Relaxed surfaces of Fe2PN3 (Cmc21)

Miller indices refer to the conventional cell with roughly a = 9.4 Å, b = 5.5 Å, c = 4.8 Å. A slab's termination, or an adsorbate's site, needn't be the most stable one. Unless it was free, the lattice is the bulk crystal's, which may come from another functional.

A (001) slab (12 Fe, 18 N and 6 P atoms), relaxed in r2SCAN with the first 12 atoms held:
36
Lattice="5.4025 0 0 -2.7013 4.7798 0 0 0 26.9307" pbc="T T F"
N 0.665 0 11.897
N 3.748 1.338 12.2
N 1.046 3.442 12.2
P 4.561 0 12.621
Fe 1.844 1.695 12.57
Fe -0.857 3.085 12.57
N 4.738 0 14.31
N 1.655 1.338 14.613
N -1.046 3.442 14.613
P 0.841 0 15.034
Fe 3.558 1.695 14.984
Fe 0.857 3.085 14.984
N 0.695 0 7.273
N 3.723 1.388 7.569
N 1.02 3.392 7.57
Fe 1.774 1.578 7.701
Fe -0.928 3.201 7.698
P 4.571 0 7.834
N 4.687 0 9.578
N 1.603 1.345 9.784
N -1.098 3.434 9.785
Fe 3.542 1.661 10.074
Fe 0.842 3.119 10.074
P 0.803 0 10.227
N 0.654 0 16.739
N 3.76 1.373 16.999
N 1.057 3.413 16.994
P 4.524 0.002 17.455
Fe 1.818 1.638 17.492
Fe -0.88 3.151 17.497
N 1.823 4.778 19.129
N 1.408 1.336 19.494
Fe 3.277 1.694 19.464
Fe 0.577 3.084 19.469
N -1.293 3.441 19.499
P 0.564 0 20.139

A (310) slab (16 Fe, 24 N and 8 P atoms), relaxed in r2SCAN:
48
Lattice="4.8265 0 0 0 9.4084 0 0 0 23.8772" pbc="T T F"
P 4.807 5.669 7.195
N 1.991 8.84 7.316
N 1.949 2.816 7.503
Fe 0.149 8.833 7.557
Fe 0.021 2.637 7.655
N 1.634 5.538 7.653
Fe 2.378 0.98 8.127
N 4.357 7.048 8.107
P 2.363 4.186 8.234
N 4.046 4.395 8.196
Fe 2.404 7.282 8.259
N 4.356 0.971 8.568
N 1.982 4.125 9.855
Fe 4.743 7.177 10.03
P 4.79 0.943 10.139
N 1.651 0.788 10.227
Fe 4.744 4.16 10.198
N 1.969 7.498 10.215
N 4.37 2.319 10.886
Fe 2.331 5.686 10.937
N 4.062 9.047 10.883
P 2.372 8.872 10.974
Fe 2.325 2.656 11.075
N 4.375 5.724 11.33
N 1.962 8.845 12.542
Fe 4.739 2.504 12.796
P 4.786 5.697 12.898
Fe 4.744 8.882 12.935
N 1.957 2.842 12.985
N 1.649 5.521 12.988
N 4.065 4.372 13.644
Fe 2.331 1 13.674
P 2.377 4.217 13.732
N 4.383 7.07 13.657
Fe 2.33 7.392 13.842
N 4.395 1.035 14.017
N 1.943 4.189 15.304
P 4.776 0.975 15.637
Fe 4.817 7.286 15.613
N 1.633 0.766 15.676
Fe 4.792 4.18 15.745
N 1.944 7.521 15.765
Fe 2.434 2.524 16.217
N 4.048 9.031 16.219
Fe 2.562 5.736 16.314
N 4.362 2.345 16.369
N 4.404 5.728 16.557
P 2.394 8.9 16.677

A (310) slab (16 Fe, 24 N and 8 P atoms), relaxed in r2SCAN:
48
Lattice="4.8265 0 0 0 9.4084 0 0 0 23.8772" pbc="T T F"
P 4.796 5.682 7.205
N 2 8.821 7.262
N 1.915 2.833 7.5
Fe 4.819 2.612 7.642
Fe 0.161 8.858 7.558
N 1.622 5.549 7.66
Fe 2.426 0.988 7.979
N 4.358 7.062 8.122
P 2.344 4.193 8.231
N 4.03 4.395 8.2
Fe 2.402 7.297 8.248
N 4.361 0.976 8.587
N 1.97 4.135 9.861
Fe 4.744 7.192 10.034
P 4.808 0.947 10.147
Fe 4.729 4.162 10.177
N 1.973 7.514 10.217
N 1.658 0.8 10.251
N 4.381 2.325 10.896
Fe 2.329 5.701 10.934
N 4.069 9.054 10.899
P 2.375 8.889 10.976
Fe 2.341 2.654 11.064
N 4.383 5.724 11.32
N 1.969 8.845 12.552
Fe 4.754 2.506 12.807
P 4.788 5.68 12.896
Fe 4.742 8.868 12.938
N 1.968 2.835 12.975
N 1.657 5.515 12.972
N 4.071 4.36 13.62
Fe 2.315 0.999 13.695
P 2.395 4.213 13.724
N 4.387 7.054 13.655
Fe 2.331 7.376 13.838
N 4.383 1.025 14.011
N 1.948 4.184 15.285
P 4.757 0.967 15.641
Fe 4.816 7.271 15.625
N 1.617 0.765 15.672
N 1.945 7.507 15.75
Fe 0.014 4.173 15.893
Fe 2.406 2.549 16.23
N 4.035 9.019 16.212
Fe 2.574 5.711 16.313
N 4.328 2.327 16.372
N 4.412 5.747 16.61
P 2.383 8.887 16.667

A (100) slab (12 Fe, 18 N and 6 P atoms, net moment 2.9 μB), relaxed in r2SCAN with the first 12 atoms held:
36
Lattice="4.8265 0 0 0 5.4025 0 0 0 27.1416" pbc="T T F"
N 1.975 1.046 11.85
N 4.388 4.356 11.85
Fe 4.759 0.857 12.207
Fe 2.345 4.545 12.207
Fe 2.345 1.844 13.597
Fe 4.759 3.558 13.597
N 4.388 1.655 13.954
N 1.975 3.748 13.954
N 1.672 0.665 15.292
P 4.809 0.841 15.292
P 2.396 4.561 15.292
N 4.085 4.738 15.292
N 4.08 1.502 7.29
N 1.667 3.901 7.29
Fe 2.455 2.258 7.637
Fe 0.041 3.145 7.637
Fe 0.44 0.455 8.228
Fe 2.853 4.948 8.228
N 2.051 1.108 9.152
N 4.464 4.294 9.152
P 2.434 1.889 10.531
P 0.021 3.514 10.531
N 4.081 2.059 10.634
N 1.668 3.344 10.634
N 4.399 1.649 16.637
N 1.986 3.754 16.637
Fe 2.358 1.824 16.959
Fe 4.772 3.579 16.959
Fe 0.054 0.928 18.435
Fe 2.467 4.474 18.435
N 2.017 0.967 18.644
N 4.431 4.435 18.644
N 4.105 2.093 19.774
N 1.691 3.309 19.774
P 2.447 1.822 20.123
P 0.033 3.581 20.123

A (110) slab (12 Fe, 18 N and 6 P atoms, net moment 2 μB), relaxed in r2SCAN with the first 12 atoms held:
36
Lattice="4.8265 0 0 0 5.4903 0 0 0 26.9337" pbc="T T F"
P 4.809 0.588 11.823
N 4.388 2.153 11.773
Fe 2.345 2.557 11.784
N 1.672 0.501 11.977
N 4.085 5.337 13.134
Fe 4.759 3.282 13.327
N 1.975 3.685 13.338
P 2.396 5.25 13.289
N 1.975 0.525 14.655
Fe 2.345 2.438 14.82
Fe 4.759 0.742 14.995
N 4.388 2.656 15.16
P 4.774 3.323 6.946
N 4.321 4.916 7.188
N 1.624 3.359 7.368
Fe 2.481 5.15 7.357
N 4.036 2.545 8.448
Fe 4.705 0.623 8.589
N 1.845 0.975 8.629
P 2.344 2.54 8.573
N 1.973 3.254 10.007
Fe 2.354 5.169 10.113
Fe 4.73 3.387 10.267
N 4.409 5.329 10.435
P 4.819 3.416 16.53
N 4.407 4.99 16.491
Fe 2.354 5.363 16.472
N 1.682 3.3 16.673
N 4.087 2.645 17.838
N 1.971 1.004 18.045
P 2.388 2.585 18.038
Fe 4.795 0.665 18.068
N 1.988 3.346 19.381
Fe 0.1 3.756 19.508
Fe 2.575 5.175 19.468
N 4.429 5.438 19.743

A (110) slab (24 Fe, 36 N and 12 P atoms), relaxed in r2SCAN:
72
Lattice="4.8265 0 0 0 10.9806 0 0 0 28.7556" pbc="T T F"
N 1.97 0.459 7.21
Fe 2.501 2.128 7.429
Fe 0.126 0.715 7.489
N 4.382 2.549 7.557
P 4.815 8.723 8.769
Fe 2.408 10.66 8.839
P 4.786 3.314 8.898
N 4.367 4.873 8.936
N 4.366 10.367 8.884
N 1.665 3.227 9.096
Fe 2.49 5.126 9.153
N 1.654 8.834 9.205
N 4.09 2.534 10.265
N 4.072 8.056 10.267
Fe 4.756 0.503 10.427
N 1.972 0.874 10.441
P 2.395 2.441 10.399
Fe 4.742 6.048 10.405
N 1.91 6.436 10.434
P 2.385 8.003 10.395
N 1.961 3.208 11.772
N 1.987 8.7 11.832
Fe 2.296 5.143 11.928
Fe 2.315 10.618 11.95
Fe 4.736 3.404 12.103
Fe 4.746 8.874 12.082
N 4.373 5.332 12.258
N 4.385 10.799 12.261
P 4.785 0.584 13.631
N 4.359 2.147 13.58
Fe 2.322 2.557 13.593
P 4.781 6.082 13.635
N 4.37 7.65 13.604
Fe 2.331 8.037 13.637
N 1.647 0.508 13.808
N 1.645 5.995 13.804
N 4.058 5.334 14.947
N 4.06 10.821 14.943
Fe 4.744 3.293 15.114
N 1.957 3.68 15.147
P 2.368 5.248 15.117
P 2.372 10.746 15.121
Fe 4.735 8.772 15.159
N 1.946 9.182 15.172
N 1.972 0.531 16.491
N 1.96 5.998 16.493
Fe 2.322 7.926 16.649
Fe 2.332 2.455 16.669
Fe 4.728 0.711 16.802
Fe 4.71 6.187 16.824
N 4.4 2.63 16.919
N 4.373 8.122 16.979
N 4.323 4.893 18.318
Fe 2.329 5.282 18.347
N 4.385 10.456 18.311
Fe 2.342 10.826 18.324
P 4.798 3.326 18.357
P 4.807 8.889 18.352
N 1.659 3.273 18.485
N 1.676 8.795 18.487
N 4.067 2.495 19.546
Fe 0.077 6.203 19.598
N 4.078 8.103 19.655
N 1.954 6.456 19.816
Fe 4.82 0.669 19.913
N 1.952 0.963 19.868
P 2.372 8.015 19.854
P 2.401 2.607 19.983
N 1.968 8.78 21.195
Fe 0.088 9.202 21.323
Fe 2.538 10.614 21.262
N 4.382 10.87 21.542
